Relaxed surfaces of Si3Ge2Co15 (I4/mmm)

Miller indices refer to the conventional cell with roughly a = 3.9 Å, c = 28.1 Å. A slab's termination, or an adsorbate's site, needn't be the most stable one. Unless it was free, the lattice is the bulk crystal's, which may come from another functional.

A (1 1 10) slab with O added as an adsorbate (60 Co, 8 Ge, 1 O and 12 Si atoms, net moment 94.2 μB), relaxed in r2SCAN with the first 40 atoms held:
81
Lattice="5.5761 0 0 0 19.7791 0 0 0 20.034" pbc="T T F"
Ge 0 0.128 5.599
Ge 0 8.061 5.567
Co 2.788 0.106 5.817
Si 0 4.061 5.828
Co 2.788 4.077 5.829
Co 1.396 6.028 5.777
Co 4.18 6.028 5.777
Co 2.788 8.044 5.797
Si 0 15.899 5.842
Co 2.788 15.916 5.829
Co 1.396 17.868 5.787
Co 4.181 17.868 5.787
Co 1.42 2.121 5.89
Co 4.156 2.121 5.89
Co 1.422 10.06 5.862
Co 4.154 10.06 5.862
Si 0 12.016 5.85
Co 2.788 12.011 5.859
Co 1.401 13.961 5.912
Co 4.175 13.961 5.912
Co 0 6.067 7.671
Ge 2.788 6.072 7.732
Co 0 10.026 7.711
Co 0 17.917 7.678
Ge 2.788 17.913 7.736
Co 1.362 0.147 7.796
Co 4.214 0.147 7.796
Co 0 2.092 7.759
Si 2.788 2.1 7.778
Co 1.39 4.052 7.811
Co 4.186 4.052 7.811
Co 1.354 8.076 7.77
Co 4.222 8.076 7.77
Si 2.788 10.013 7.758
Co 1.39 11.983 7.839
Co 4.186 11.983 7.839
Co 0 13.941 7.792
Si 2.788 13.958 7.793
Co 1.391 15.904 7.819
Co 4.185 15.904 7.819
Co 1.42 2.077 9.732
Co 4.156 2.077 9.732
Co 1.398 6.098 9.71
Co 4.179 6.098 9.71
Si 0 8.045 9.735
Co 2.788 8.067 9.736
Co 1.393 10.02 9.692
Co 4.183 10.02 9.692
Co 1.367 17.931 9.743
Co 4.209 17.931 9.743
Si 0 0.11 9.767
Co 2.788 0.121 9.761
Ge 0 4.093 9.797
Si 0 12.002 9.779
Co 2.788 11.979 9.815
Co 1.422 13.953 9.77
Co 4.154 13.953 9.77
Ge 0 15.928 9.773
Co 2.788 15.953 9.82
Co 2.788 4.081 9.853
Co 1.359 0.134 11.649
Co 4.217 0.134 11.649
Co 1.384 8.04 11.612
Co 4.192 8.04 11.612
Si 2.788 18.005 11.617
Co 0 2.139 11.714
Co 1.395 4.15 11.742
Co 4.181 4.15 11.742
Co 0 6.089 11.704
Si 2.788 6.114 11.688
Co 0 9.987 11.676
Si 2.788 9.97 11.671
Co 1.383 11.916 11.676
Co 4.194 11.916 11.676
Co 0 13.861 11.774
Co 1.434 16 11.785
Co 4.142 16 11.785
Ge 2.788 2.11 11.914
Ge 2.788 13.94 11.924
Co 0 17.989 11.897
O 0 16.402 12.922

A (1 1 10) slab with O added as an adsorbate (60 Co, 8 Ge, 1 O and 12 Si atoms, net moment 93.9 μB), relaxed in r2SCAN with the first 40 atoms held:
81
Lattice="5.5761 0 0 0 19.7791 0 0 0 20.034" pbc="T T F"
Ge 0 0.128 5.599
Ge 0 8.061 5.567
Co 2.788 0.106 5.817
Si 0 4.061 5.828
Co 2.788 4.077 5.829
Co 1.396 6.028 5.777
Co 4.18 6.028 5.777
Co 2.788 8.044 5.797
Si 0 15.899 5.842
Co 2.788 15.916 5.829
Co 1.396 17.868 5.787
Co 4.181 17.868 5.787
Co 1.42 2.121 5.89
Co 4.156 2.121 5.89
Co 1.422 10.06 5.862
Co 4.154 10.06 5.862
Si 0 12.016 5.85
Co 2.788 12.011 5.859
Co 1.401 13.961 5.912
Co 4.175 13.961 5.912
Co 0 6.067 7.671
Ge 2.788 6.072 7.732
Co 0 10.026 7.711
Co 0 17.917 7.678
Ge 2.788 17.913 7.736
Co 1.362 0.147 7.796
Co 4.214 0.147 7.796
Co 0 2.092 7.759
Si 2.788 2.1 7.778
Co 1.39 4.052 7.811
Co 4.186 4.052 7.811
Co 1.354 8.076 7.77
Co 4.222 8.076 7.77
Si 2.788 10.013 7.758
Co 1.39 11.983 7.839
Co 4.186 11.983 7.839
Co 0 13.941 7.792
Si 2.788 13.958 7.793
Co 1.391 15.904 7.819
Co 4.185 15.904 7.819
Co 1.386 2.085 9.748
Co 4.19 2.086 9.748
Co 1.384 6.091 9.722
Co 4.193 6.091 9.722
Si 0 8.048 9.741
Co 2.788 8.055 9.731
Co 1.398 10.017 9.693
Co 4.178 10.017 9.693
Co 1.395 17.947 9.72
Co 4.181 17.947 9.72
Si 0 0.123 9.761
Co 2.788 0.134 9.759
Ge 0 4.096 9.773
Co 2.788 4.076 9.836
Si 0 11.987 9.769
Co 2.788 11.975 9.817
Co 1.433 13.927 9.76
Co 4.143 13.927 9.76
Ge 0 15.929 9.798
Co 2.788 15.937 9.86
Co 1.354 0.073 11.643
Co 4.223 0.073 11.643
Co 1.406 8.062 11.616
Co 4.17 8.062 11.616
Si 2.788 6.1 11.653
Co 0 6.167 11.721
Co 0 9.996 11.672
Si 2.788 10.008 11.68
Co 1.361 11.946 11.665
Co 4.215 11.946 11.665
Co 0 13.956 11.731
Co 0 17.894 11.705
Si 2.788 17.934 11.689
Ge 2.789 2.041 11.796
Co 1.413 4.144 11.807
Co 4.164 4.144 11.808
Co 1.396 15.957 11.753
Co 4.18 15.957 11.753
Co 0 2.04 11.894
Ge 2.788 13.926 11.962
O 0.001 3.605 12.923

A (1 1 10) slab with O added as an adsorbate (60 Co, 8 Ge, 1 O and 12 Si atoms, net moment 93.7 μB), relaxed in r2SCAN with the first 40 atoms held:
81
Lattice="5.5761 0 0 0 19.7791 0 0 0 20.034" pbc="T T F"
Ge 0 0.128 5.599
Ge 0 8.061 5.567
Co 2.788 0.106 5.817
Si 0 4.061 5.828
Co 2.788 4.077 5.829
Co 1.396 6.028 5.777
Co 4.18 6.028 5.777
Co 2.788 8.044 5.797
Si 0 15.899 5.842
Co 2.788 15.916 5.829
Co 1.396 17.868 5.787
Co 4.181 17.868 5.787
Co 1.42 2.121 5.89
Co 4.156 2.121 5.89
Co 1.422 10.06 5.862
Co 4.154 10.06 5.862
Si 0 12.016 5.85
Co 2.788 12.011 5.859
Co 1.401 13.961 5.912
Co 4.175 13.961 5.912
Co 0 6.067 7.671
Ge 2.788 6.072 7.732
Co 0 10.026 7.711
Co 0 17.917 7.678
Ge 2.788 17.913 7.736
Co 1.362 0.147 7.796
Co 4.214 0.147 7.796
Co 0 2.092 7.759
Si 2.788 2.1 7.778
Co 1.39 4.052 7.811
Co 4.186 4.052 7.811
Co 1.354 8.076 7.77
Co 4.222 8.076 7.77
Si 2.788 10.013 7.758
Co 1.39 11.983 7.839
Co 4.186 11.983 7.839
Co 0 13.941 7.792
Si 2.788 13.958 7.793
Co 1.391 15.904 7.819
Co 4.185 15.904 7.819
Co 1.421 2.092 9.742
Co 4.155 2.092 9.742
Co 1.371 6.114 9.729
Co 4.206 6.114 9.729
Si 0 8.045 9.686
Co 2.788 8.064 9.695
Co 1.366 10.001 9.719
Co 4.21 10.001 9.719
Co 1.398 17.948 9.719
Co 4.178 17.948 9.719
Si 0 0.132 9.751
Co 2.788 0.143 9.773
Ge 0 4.099 9.79
Co 2.788 4.093 9.818
Si 0 11.974 9.781
Co 2.788 11.956 9.807
Co 1.43 13.919 9.761
Co 4.146 13.919 9.761
Ge 0 15.928 9.8
Co 2.788 15.93 9.86
Co 1.365 0.103 11.642
Co 4.211 0.103 11.642
Co 1.473 8.059 11.633
Co 4.103 8.059 11.633
Si 2.788 10.052 11.615
Co 0 2.107 11.724
Co 1.394 4.12 11.727
Co 4.182 4.12 11.727
Si 2.788 6.068 11.654
Co 1.345 11.945 11.676
Co 4.232 11.945 11.676
Co 0 13.968 11.73
Co 0 17.927 11.7
Si 2.788 17.953 11.695
Co 0 6.092 11.838
Co 1.396 15.983 11.751
Co 4.18 15.983 11.751
Ge 2.788 2.097 11.919
Co 0 9.973 11.877
Ge 2.788 13.929 11.935
O 0 8.218 12.775

A (1 1 10) slab (60 Co, 8 Ge and 12 Si atoms, net moment 92.8 μB), relaxed in r2SCAN with the first 40 atoms held:
80
Lattice="5.5761 0 0 0 19.7791 0 0 0 20.034" pbc="T T F"
Ge 0 0.128 5.599
Ge 0 8.061 5.567
Co 2.788 0.106 5.817
Si 0 4.061 5.828
Co 2.788 4.077 5.829
Co 1.396 6.028 5.777
Co 4.18 6.028 5.777
Co 2.788 8.044 5.797
Si 0 15.899 5.842
Co 2.788 15.916 5.829
Co 1.396 17.868 5.787
Co 4.181 17.868 5.787
Co 1.42 2.121 5.89
Co 4.156 2.121 5.89
Co 1.422 10.06 5.862
Co 4.154 10.06 5.862
Si 0 12.016 5.85
Co 2.788 12.011 5.859
Co 1.401 13.961 5.912
Co 4.175 13.961 5.912
Co 0 6.067 7.671
Ge 2.788 6.072 7.732
Co 0 10.026 7.711
Co 0 17.917 7.678
Ge 2.788 17.913 7.736
Co 1.362 0.147 7.796
Co 4.214 0.147 7.796
Co 0 2.092 7.759
Si 2.788 2.1 7.778
Co 1.39 4.052 7.811
Co 4.186 4.052 7.811
Co 1.354 8.076 7.77
Co 4.222 8.076 7.77
Si 2.788 10.013 7.758
Co 1.39 11.983 7.839
Co 4.186 11.983 7.839
Co 0 13.941 7.792
Si 2.788 13.958 7.793
Co 1.391 15.904 7.819
Co 4.185 15.904 7.819
Co 1.429 2.078 9.738
Co 4.147 2.078 9.738
Co 1.397 6.099 9.712
Co 4.179 6.099 9.712
Si 0 8.048 9.738
Co 2.788 8.066 9.739
Co 1.398 10.021 9.694
Co 4.178 10.021 9.694
Co 1.391 17.945 9.722
Co 4.185 17.945 9.722
Si 0 0.13 9.752
Co 2.788 0.122 9.775
Ge 0 4.084 9.789
Si 0 11.996 9.773
Co 2.788 11.98 9.821
Co 1.428 13.931 9.756
Co 4.148 13.931 9.756
Ge 0 15.926 9.799
Co 2.788 15.951 9.829
Co 2.788 4.084 9.85
Co 1.367 0.099 11.644
Co 4.209 0.099 11.644
Co 1.385 8.041 11.614
Co 4.191 8.041 11.614
Co 0 2.113 11.708
Co 1.392 4.134 11.737
Co 4.184 4.134 11.737
Co 0 6.084 11.704
Si 2.788 6.105 11.689
Co 0 9.997 11.671
Si 2.788 9.989 11.677
Co 1.367 11.947 11.667
Co 4.209 11.947 11.667
Co 0 13.954 11.741
Co 1.394 15.977 11.737
Co 4.182 15.977 11.737
Co 0 17.932 11.715
Si 2.788 17.934 11.694
Ge 2.788 2.092 11.93
Ge 2.788 13.954 11.956
